Relaxed surfaces of GeAs (R-3m)

Miller indices refer to the conventional cell with roughly a = 3.8 Å, c = 41.2 Å. A slab's termination, or an adsorbate's site, needn't be the most stable one. Unless it was free, the lattice is the bulk crystal's, which may come from another functional.

A (0001) slab (4 As and 4 Ge atoms), relaxed in RPBE:
8
Lattice="3.7997 0 0 -1.8998 3.2906 0 0 0 25.8519" pbc="T T F"
As 0 0 6.829
Ge 0 2.194 7.987
As 1.9 1.097 10.482
Ge 0 0 11.661
Ge 0 0 14.191
As 0 2.194 15.37
Ge 1.9 1.097 17.865
As 0 0 19.023

A (0001) slab with CO2H added as an adsorbate (12 As, 1 C, 12 Ge, 1 H and 2 O atoms), relaxed in RPBE with the first 12 atoms held:
28
Lattice="0 6.5812 0 -5.6995 3.2906 0 0 0 25.8519" pbc="T T F"
As 0 0 5.579
As -1.9 3.291 5.579
As -3.8 6.581 5.579
Ge -3.8 2.194 6.737
Ge 0 2.194 6.737
Ge -1.9 5.484 6.737
As -1.9 1.097 9.232
As -3.8 4.387 9.232
As 0 4.387 9.232
Ge 0 0 10.411
Ge -1.9 3.291 10.411
Ge -3.8 6.581 10.411
Ge -1.898 3.29 12.941
Ge -3.8 6.579 12.942
Ge -0.002 6.579 12.932
As -0.001 2.18 14.115
As -1.89 5.488 14.12
As -3.809 8.78 14.113
Ge -3.665 4.464 16.491
Ge -5.692 7.547 16.482
Ge -2.019 7.739 16.492
As -5.683 3.3 17.474
As -1.887 3.285 17.771
As -3.801 6.585 17.779
H -3.97 3.772 19.629
C -0.108 6.497 19.558
O -1.133 6.15 20.086
O -4.699 3.542 20.244

A (0001) slab with CO2H added as an adsorbate (12 As, 1 C, 12 Ge, 1 H and 2 O atoms), relaxed in RPBE with the first 12 atoms held:
28
Lattice="0 6.5812 0 -5.6995 3.2906 0 0 0 25.8519" pbc="T T F"
As 0 0 5.579
As -1.9 3.291 5.579
As -3.8 6.581 5.579
Ge -3.8 2.194 6.737
Ge 0 2.194 6.737
Ge -1.9 5.484 6.737
As -1.9 1.097 9.232
As -3.8 4.387 9.232
As 0 4.387 9.232
Ge 0 0 10.411
Ge -1.9 3.291 10.411
Ge -3.8 6.581 10.411
Ge -5.693 3.296 12.941
Ge -1.9 3.297 12.942
Ge -3.796 6.581 12.942
As -0.015 2.208 14.113
As -1.876 5.501 14.117
As -3.797 8.757 14.113
Ge -0.016 4.372 16.584
Ge -1.91 7.649 16.573
As -1.671 3.122 17.946
As -0.268 6.416 17.965
As -3.813 6.843 17.95
Ge -3.816 4.364 18.177
C -3.83 4.378 20.268
O -2.686 4.941 20.759
O -4.727 3.958 20.971
H -2.751 4.93 21.74

A (0001) slab with CO2H added as an adsorbate (12 As, 1 C, 12 Ge, 1 H and 2 O atoms), relaxed in RPBE with the first 12 atoms held:
28
Lattice="0 6.5812 0 -5.6995 3.2906 0 0 0 25.8519" pbc="T T F"
As 0 0 5.579
As -1.9 3.291 5.579
As -3.8 6.581 5.579
Ge -3.8 2.194 6.737
Ge 0 2.194 6.737
Ge -1.9 5.484 6.737
As -1.9 1.097 9.232
As -3.8 4.387 9.232
As 0 4.387 9.232
Ge 0 0 10.411
Ge -1.9 3.291 10.411
Ge -3.8 6.581 10.411
Ge -5.694 3.293 12.945
Ge -1.9 3.296 12.941
Ge -3.796 6.578 12.941
As -0.016 2.21 14.115
As -1.879 5.496 14.117
As -3.794 8.753 14.115
Ge -1.906 1.112 16.584
Ge -5.69 7.665 16.584
As -0.239 6.443 17.914
As -1.638 3.148 17.984
As -3.792 6.88 17.984
Ge -3.787 4.395 18.104
O -4.048 4.244 20.022
O -2.127 5.353 20.566
C -3.155 4.76 20.864
H -3.462 4.583 21.916

A (0001) slab with CO2H added as an adsorbate (12 As, 1 C, 12 Ge, 1 H and 2 O atoms), relaxed in RPBE with the first 12 atoms held:
28
Lattice="0 6.5812 0 -5.6995 3.2906 0 0 0 25.8519" pbc="T T F"
As 0 0 5.579
As -1.9 3.291 5.579
As -3.8 6.581 5.579
Ge -3.8 2.194 6.737
Ge 0 2.194 6.737
Ge -1.9 5.484 6.737
As -1.9 1.097 9.232
As -3.8 4.387 9.232
As 0 4.387 9.232
Ge 0 0 10.411
Ge -1.9 3.291 10.411
Ge -3.8 6.581 10.411
Ge -0.006 0.005 12.937
Ge -1.912 3.298 12.944
Ge -3.809 6.591 12.944
As -3.817 2.206 14.131
As -0.014 2.189 14.116
As -1.902 5.502 14.118
Ge -1.971 1.139 16.485
Ge -3.592 4.44 16.535
Ge -5.637 7.474 16.536
As -5.648 3.262 17.455
As -1.837 3.24 17.806
As -3.722 6.555 17.809
O -0.374 0.22 19.343
O -4.196 2.429 20.103
C -5.24 3.034 20.275
H -5.647 3.272 21.282

A (0001) slab (12 As and 12 Ge atoms), relaxed in RPBE with the first 12 atoms held:
24
Lattice="0 6.5812 0 -5.6995 3.2906 0 0 0 25.8519" pbc="T T F"
As 0 0 5.579
As -1.9 3.291 5.579
As -3.8 6.581 5.579
Ge -3.8 2.194 6.737
Ge 0 2.194 6.737
Ge -1.9 5.484 6.737
As -1.9 1.097 9.232
As -3.8 4.387 9.232
As 0 4.387 9.232
Ge 0 0 10.411
Ge -1.9 3.291 10.411
Ge -3.8 6.581 10.411
Ge -2.008 3.228 12.944
Ge -3.908 6.519 12.944
Ge -0.106 6.52 12.944
As -0.122 2.124 14.133
As -2.022 5.414 14.132
As -3.922 8.704 14.133
Ge -3.334 4.656 16.643
Ge -1.435 1.366 16.671
Ge -5.234 7.946 16.671
As -5.233 3.56 17.818
As -1.443 3.561 17.82
As -3.337 6.841 17.82
